Relaxed crystal structures

Li3Mg5SnBi3 (R3m), relaxed in HSE06:
{"group": "R3m", "cell": {"a": 4.784, "c": 47.007}, "sites": [["Li", "3a", 0, 0, 0], ["Li", "3a", 0, 0, 0.2497], ["Li", "3a", 0, 0, 0.4992], ["Mg", "3a", 0, 0, 0.1254], ["Mg", "3a", 0, 0, 0.3762], ["Mg", "3a", 0, 0, 0.6245], ["Mg", "3a", 0, 0, 0.7519], ["Mg", "3a", 0, 0, 0.8748], ["Sn", "3a", 0, 0, 0.4377], ["Bi", "3a", 0, 0, 0.1879], ["Bi", "3a", 0, 0, 0.6872], ["Bi", "3a", 0, 0, 0.9377]]}

Bi2SnTe4 (R-3m), relaxed in HSE06:
{"group": "R-3m", "cell": {"a": 4.421, "c": 42.662}, "sites": [["Sn", "3a", 0, 0, 0], ["Bi", "6c", 0, 0, 0.4248], ["Te", "6c", 0, 0, 0.1307], ["Te", "6c", 0, 0, 0.29]]}

KSnBi (P63mc), relaxed in HSE06:
{"group": "P6_3mc", "cell": {"a": 4.537, "c": 13.129}, "sites": [["Sn", "2a", 0, 0, 0], ["Bi", "2b", "1/3", "2/3", 0.1098], ["K", "2b", "1/3", "2/3", 0.8033]]}

RbSnBi (P63mc), relaxed in HSE06:
{"group": "P6_3mc", "cell": {"a": 4.575, "c": 13.668}, "sites": [["Sn", "2a", 0, 0, 0], ["Bi", "2b", "1/3", "2/3", 0.1041], ["Rb", "2b", "1/3", "2/3", 0.7995]]}

Bi4SnTe4 (P-3m1), relaxed in HSE06:
{"group": "P-3m1", "cell": {"a": 4.448, "c": 18.244}, "sites": [["Sn", "1a", 0, 0, 0], ["Te", "2d", "1/3", "2/3", 0.1012], ["Bi", "2d", "2/3", "1/3", 0.2121], ["Te", "2c", 0, 0, 0.3036], ["Bi", "2d", "1/3", "2/3", 0.4553]]}

K2Sn2BiSb (P3m1), relaxed in HSE06:
{"group": "P3m1", "cell": {"a": 4.47, "c": 13.168}, "sites": [["Sn", "1a", 0, 0, 0], ["Bi", "1b", "1/3", "2/3", 0.1115], ["K", "1c", "2/3", "1/3", 0.3056], ["Sn", "1a", 0, 0, 0.5054], ["Sb", "1c", "2/3", "1/3", 0.6103], ["K", "1b", "1/3", "2/3", 0.8001]]}

CsSnBi (P63mc), relaxed in HSE06:
{"group": "P6_3mc", "cell": {"a": 4.63, "c": 14.209}, "sites": [["Sn", "2a", 0, 0, 0], ["Bi", "2b", "1/3", "2/3", 0.0984], ["Cs", "2b", "1/3", "2/3", 0.7957]]}

Cs2PbSnBi2 (P3m1), relaxed in HSE06:
{"group": "P3m1", "cell": {"a": 4.685, "c": 14.154}, "sites": [["Sn", "1a", 0, 0, 0], ["Bi", "1b", "1/3", "2/3", 0.0978], ["Cs", "1c", "2/3", "1/3", 0.2908], ["Pb", "1a", 0, 0, 0.497], ["Bi", "1c", "2/3", "1/3", 0.5994], ["Cs", "1b", "1/3", "2/3", 0.7929]]}

Cs2SnGeBi2 (P3m1), relaxed in PBE:
{"group": "P3m1", "cell": {"a": 4.549, "c": 14.262}, "sites": [["Sn", "1a", 0, 0, 0], ["Bi", "1b", "1/3", "2/3", 0.1035], ["Cs", "1c", "2/3", "1/3", 0.3076], ["Ge", "1a", 0, 0, 0.4991], ["Bi", "1c", "2/3", "1/3", 0.5909], ["Cs", "1b", "1/3", "2/3", 0.7943]]}

RbKSn2Bi2 (P3m1), relaxed in HSE06:
{"group": "P3m1", "cell": {"a": 4.557, "c": 13.399}, "sites": [["Sn", "1a", 0, 0, 0], ["Bi", "1b", "1/3", "2/3", 0.1069], ["K", "1c", "2/3", "1/3", 0.2955], ["Sn", "1a", 0, 0, 0.4879], ["Bi", "1c", "2/3", "1/3", 0.5948], ["Rb", "1b", "1/3", "2/3", 0.7951]]}

NaSnBi (P63mc), relaxed in HSE06:
{"group": "P6_3mc", "cell": {"a": 4.445, "c": 11.78}, "sites": [["Sn", "2a", 0, 0, 0], ["Bi", "2b", "1/3", "2/3", 0.1272], ["Na", "2b", "1/3", "2/3", 0.8157]]}

CsKSn2Bi2 (P3m1), relaxed in HSE06:
{"group": "P3m1", "cell": {"a": 4.583, "c": 13.661}, "sites": [["Sn", "1a", 0, 0, 0], ["Bi", "1b", "1/3", "2/3", 0.1039], ["K", "1c", "2/3", "1/3", 0.2875], ["Sn", "1a", 0, 0, 0.4754], ["Bi", "1c", "2/3", "1/3", 0.5793], ["Cs", "1b", "1/3", "2/3", 0.7867]]}

RbSnBi (P63mc), relaxed in PBE:
{"group": "P6_3mc", "cell": {"a": 4.614, "c": 13.823}, "sites": [["Sn", "2a", 0, 0, 0], ["Bi", "2b", "1/3", "2/3", 0.1057], ["Rb", "2b", "1/3", "2/3", 0.8009]]}
